Relaxed structures: F-43m AlP(110) on P213 ZrOS(110)

2 cells of AlP(110) on 1 of ZrOS(110), with [001] along [001]; the film is strained by +4.5% and +4.5% in the plane and −2.1% along its normal. The learned potential PET-MAD placed the film on the substrate, for up to three pairs of terminations. DFT then relaxed up to 6 Å on each side of the interface, with the rest of the substrate held and the rest of the film rigid, and the same atoms of each slab alone.

The interface (20 Al, 20 O, 20 P, 20 S and 20 Zr atoms), relaxed in r2SCAN+rVV10:
100
Lattice="5.708 0 0 0 8.0724 0 0 0 51.2" pbc="T T F"
S 5.125 6.307 6.618
S 0.274 2.587 7.111
O 2.346 5.165 7.389
Zr 4.727 0.52 7.637
O 3.213 1.991 7.929
Zr 3.85 4.045 7.949
Zr 1.07 5.971 8.661
O 0.639 8.054 8.659
O 5.167 4.804 9.326
Zr 1.822 1.511 9.364
S 3.314 7.425 9.415
S 2.386 4.021 10.058
S 5.21 2.026 10.665
O 2.308 1.268 11.38
Zr 4.704 4.633 11.372
S 0.479 6.715 11.375
Zr 3.876 0 11.948
O 3.394 6.054 12.14
O 0.54 4.036 12.63
Zr 1.022 2.018 12.822
O 5.168 0.764 13.394
S 3.327 3.367 13.394
Zr 1.832 5.482 13.394
S 2.381 0 14.063
S 5.235 6.054 14.743
Zr 4.686 0.572 15.412
S 0.473 2.687 15.412
O 2.314 5.291 15.412
Zr 3.876 4.036 15.985
O 3.394 2.018 16.176
O 0.54 0 16.666
Zr 1.022 6.054 16.858
Zr 1.832 1.446 17.43
O 5.168 4.8 17.43
S 3.327 7.404 17.43
S 2.381 4.036 18.099
S 5.235 2.018 18.78
O 2.314 1.254 19.448
Zr 4.686 4.609 19.448
S 0.473 6.723 19.448
Zr 3.876 0 20.021
O 3.394 6.054 20.212
O 0.54 4.036 20.703
Zr 1.021 2.016 20.876
S 3.32 3.367 21.445
O 5.166 0.756 21.46
Zr 1.832 5.488 21.49
S 2.379 0.001 22.151
S 5.232 6.053 22.835
S 0.516 2.657 23.428
Zr 4.692 0.537 23.478
O 2.313 5.327 23.506
Zr 3.873 4.044 24.009
O 3.481 2.016 24.233
O 0.486 8.052 24.799
Zr 0.986 5.992 25.026
Zr 1.771 1.504 25.347
O 5.188 4.644 25.457
S 3.289 7.548 25.71
S 2.472 3.972 26.132
Al 4.699 4.257 27.259
P 0.177 2.057 27.418
Al 4.613 0.026 27.647
P 0.328 6.236 27.637
Al 1.728 2.189 29.331
P 3.207 4.155 29.294
P 3.085 0.152 29.42
Al 1.818 6.155 29.442
P 0.293 2.161 31.247
Al 4.599 4.163 31.242
Al 4.623 0.143 31.268
P 0.284 6.177 31.277
P 3.145 0.132 33.149
Al 1.759 2.15 33.149
P 3.145 4.168 33.149
Al 1.759 6.186 33.149
Al 4.613 0.132 35.041
P 0.291 2.15 35.041
Al 4.613 4.168 35.041
P 0.291 6.186 35.041
P 3.145 0.132 36.933
Al 1.759 2.15 36.933
P 3.145 4.168 36.933
Al 1.759 6.186 36.933
Al 4.613 0.132 38.825
P 0.291 2.15 38.825
Al 4.613 4.168 38.825
P 0.291 6.186 38.825
P 3.171 0.134 40.725
Al 1.771 2.152 40.698
P 3.171 4.17 40.725
Al 1.771 6.188 40.698
P 0.291 2.149 42.619
P 0.291 6.185 42.619
Al 4.621 0.13 42.67
Al 4.621 4.166 42.67
Al 2.165 2.152 44.038
Al 2.165 6.189 44.038
P 3.247 0.132 44.597
P 3.247 4.168 44.597

The strained slab of F-43m AlP(110) alone (20 Al and 20 P atoms), relaxed in r2SCAN+rVV10:
40
Lattice="5.708 0 0 0 8.0724 0 0 0 30.24" pbc="T T F"
P 0.336 2.133 6.512
P 0.337 6.169 6.512
Al 4.968 0.116 7.075
Al 4.968 4.152 7.074
Al 1.72 2.132 8.435
Al 1.721 6.168 8.435
P 3.091 0.114 8.491
P 3.091 4.149 8.489
Al 4.579 0.11 10.407
P 0.267 2.129 10.381
Al 4.577 4.146 10.406
P 0.268 6.164 10.382
P 3.1 0.103 12.281
Al 1.714 2.122 12.281
P 3.1 4.14 12.281
Al 1.714 6.158 12.281
Al 4.568 0.104 14.173
P 0.246 2.122 14.173
Al 4.568 4.14 14.173
P 0.246 6.158 14.173
P 3.1 0.103 16.065
Al 1.714 2.122 16.064
P 3.1 4.14 16.065
Al 1.714 6.158 16.064
Al 4.568 0.104 17.956
P 0.246 2.122 17.957
Al 4.568 4.14 17.956
P 0.246 6.158 17.957
Al 1.727 2.124 19.829
Al 1.727 6.16 19.829
P 3.127 0.106 19.856
P 3.127 4.142 19.856
Al 4.577 0.102 21.801
P 0.246 2.121 21.75
Al 4.577 4.138 21.801
P 0.246 6.157 21.75
Al 2.12 2.124 23.169
Al 2.12 6.16 23.169
P 3.203 0.103 23.728
P 3.203 4.14 23.728
